Relaxed surfaces of NdRhCuGe2 (Cmme)

Miller indices refer to the conventional cell with roughly a = 5.8 Å, b = 10.2 Å, c = 6.0 Å. A slab's termination, or an adsorbate's site, needn't be the most stable one. Unless it was free, the lattice is the bulk crystal's, which may come from another functional.

A (131) slab with C added as an adsorbate (1 C, 6 Cu, 12 Ge, 6 Nd and 6 Rh atoms), relaxed in RPBE with the first 16 atoms held:
31
Lattice="8.4716 0 0 2.2365 8.2097 0 0 0 22.2267" pbc="T T F"
Ge 9.659 5.082 6.733
Rh 5.422 2.536 6.879
Cu 1.121 2.572 6.947
Ge 5.373 4.964 6.906
Ge 7.507 1.381 7.192
Ge 3.28 1.531 7.311
Nd 3.359 7.301 7.351
Nd 7.558 7.259 7.353
Cu 7.599 4.005 7.747
Rh 3.188 4.103 7.755
Rh 9.618 5.718 9.163
Cu 5.402 5.786 9.285
Ge 7.51 0.016 9.536
Ge 3.268 0.049 9.579
Nd 5.395 2.469 9.724
Nd 1.156 2.429 10.003
Ge 3.275 4.866 10.137
Ge 7.519 4.897 10.219
Cu 3.388 7.35 10.444
Rh 7.657 7.464 10.672
Rh 3.467 0.848 11.97
C 5.498 0.769 12.067
Cu 7.442 0.985 12.06
Ge 3.235 3.423 12.43
Nd 5.318 5.763 12.385
Nd 9.781 5.87 12.376
Ge 7.599 3.627 12.63
Cu 5.46 2.6 12.729
Rh 1.135 2.342 12.825
Ge 3.434 8.13 12.867
Ge 7.433 7.596 13.453

A (131) slab with C added as an adsorbate (1 C, 6 Cu, 12 Ge, 6 Nd and 6 Rh atoms), relaxed in RPBE with the first 16 atoms held:
31
Lattice="8.4716 0 0 2.2365 8.2097 0 0 0 22.2267" pbc="T T F"
Ge 9.659 5.082 6.733
Rh 5.422 2.536 6.879
Cu 1.121 2.572 6.947
Ge 5.373 4.964 6.906
Ge 7.507 1.381 7.192
Ge 3.28 1.531 7.311
Nd 3.359 7.301 7.351
Nd 7.558 7.259 7.353
Cu 7.599 4.005 7.747
Rh 3.188 4.103 7.755
Rh 9.618 5.718 9.163
Cu 5.402 5.786 9.285
Ge 7.51 0.016 9.536
Ge 3.268 0.049 9.579
Nd 5.395 2.469 9.724
Nd 1.156 2.429 10.003
Ge 7.497 4.84 10.214
Ge 3.281 4.95 10.166
Rh 7.648 7.349 10.548
Cu 3.311 7.547 10.879
Rh 3.522 0.771 11.946
Cu 7.383 0.817 11.904
Ge 3.287 3.328 12.36
Nd 9.577 5.572 12.437
Nd 5.367 5.835 12.464
Ge 7.582 3.337 12.609
C 1.928 0.031 12.7
Rh 1.231 1.948 12.775
Cu 5.46 2.307 12.792
Ge 7.693 7.933 13.024
Ge 2.571 7.858 13.749

A (131) slab (6 Cu, 12 Ge, 6 Nd and 6 Rh atoms), relaxed in RPBE with the first 16 atoms held:
30
Lattice="8.4716 0 0 2.2365 8.2097 0 0 0 22.2267" pbc="T T F"
Ge 9.659 5.082 6.733
Rh 5.422 2.536 6.879
Cu 1.121 2.572 6.947
Ge 5.373 4.964 6.906
Ge 7.507 1.381 7.192
Ge 3.28 1.531 7.311
Nd 3.359 7.301 7.351
Nd 7.558 7.259 7.353
Cu 7.599 4.005 7.747
Rh 3.188 4.103 7.755
Rh 9.618 5.718 9.163
Cu 5.402 5.786 9.285
Ge 7.51 0.016 9.536
Ge 3.268 0.049 9.579
Nd 5.395 2.469 9.724
Nd 1.156 2.429 10.003
Ge 3.282 4.851 10.15
Ge 7.512 4.886 10.189
Cu 3.388 7.32 10.441
Rh 7.644 7.396 10.567
Rh 3.354 0.792 11.971
Cu 7.412 0.896 11.975
Ge 3.268 3.368 12.42
Nd 5.424 5.807 12.369
Nd 9.698 5.844 12.376
Ge 7.507 3.519 12.538
Cu 5.422 2.325 12.778
Rh 1.123 2.366 12.841
Ge 3.403 8.148 12.818
Ge 7.593 8.023 12.997

A (131) slab with CH3 added as an adsorbate (1 C, 6 Cu, 12 Ge, 3 H, 6 Nd and 6 Rh atoms), relaxed in RPBE with the first 16 atoms held:
34
Lattice="8.4716 0 0 2.2365 8.2097 0 0 0 22.2267" pbc="T T F"
Ge 9.659 5.082 6.733
Rh 5.422 2.536 6.879
Cu 1.121 2.572 6.947
Ge 5.373 4.964 6.906
Ge 7.507 1.381 7.192
Ge 3.28 1.531 7.311
Nd 3.359 7.301 7.351
Nd 7.558 7.259 7.353
Cu 7.599 4.005 7.747
Rh 3.188 4.103 7.755
Rh 9.618 5.718 9.163
Cu 5.402 5.786 9.285
Ge 7.51 0.016 9.536
Ge 3.268 0.049 9.579
Nd 5.395 2.469 9.724
Nd 1.156 2.429 10.003
Ge 3.276 4.885 10.157
Ge 7.526 4.882 10.173
Cu 3.382 7.365 10.484
Rh 7.63 7.387 10.555
Rh 3.316 0.827 11.957
Cu 7.441 0.888 11.962
Ge 3.35 3.363 12.318
Ge 7.506 3.399 12.34
Nd 5.439 5.841 12.378
Nd 9.687 5.765 12.496
Ge 1.141 0.016 12.848
Cu 5.436 2.28 12.804
Ge 7.59 8.025 12.978
Rh 1.217 2.524 13.103
C 9.543 3.988 14.698
H 8.74 4.758 14.726
H 2.034 4.456 14.98
H 9.274 3.288 15.506

A (131) slab with CH3 added as an adsorbate (1 C, 6 Cu, 12 Ge, 3 H, 6 Nd and 6 Rh atoms), relaxed in RPBE with the first 16 atoms held:
34
Lattice="8.4716 0 0 2.2365 8.2097 0 0 0 22.2267" pbc="T T F"
Ge 9.659 5.082 6.733
Rh 5.422 2.536 6.879
Cu 1.121 2.572 6.947
Ge 5.373 4.964 6.906
Ge 7.507 1.381 7.192
Ge 3.28 1.531 7.311
Nd 3.359 7.301 7.351
Nd 7.558 7.259 7.353
Cu 7.599 4.005 7.747
Rh 3.188 4.103 7.755
Rh 9.618 5.718 9.163
Cu 5.402 5.786 9.285
Ge 7.51 0.016 9.536
Ge 3.268 0.049 9.579
Nd 5.395 2.469 9.724
Nd 1.156 2.429 10.003
Ge 3.285 4.849 10.141
Ge 7.51 4.867 10.162
Cu 3.385 7.308 10.528
Rh 7.638 7.38 10.563
Rh 3.364 0.795 11.962
Cu 7.427 0.876 11.982
Ge 3.306 3.364 12.385
Nd 5.455 5.788 12.366
Nd 9.656 5.793 12.353
Ge 7.503 3.487 12.515
Cu 5.431 2.302 12.784
Rh 1.153 2.382 12.815
Ge 3.394 8.153 12.845
Ge 7.59 8.02 13.004
C 3.42 7.118 14.663
H 2.552 6.465 14.869
H 4.334 6.531 14.867
H 3.4 7.926 15.407
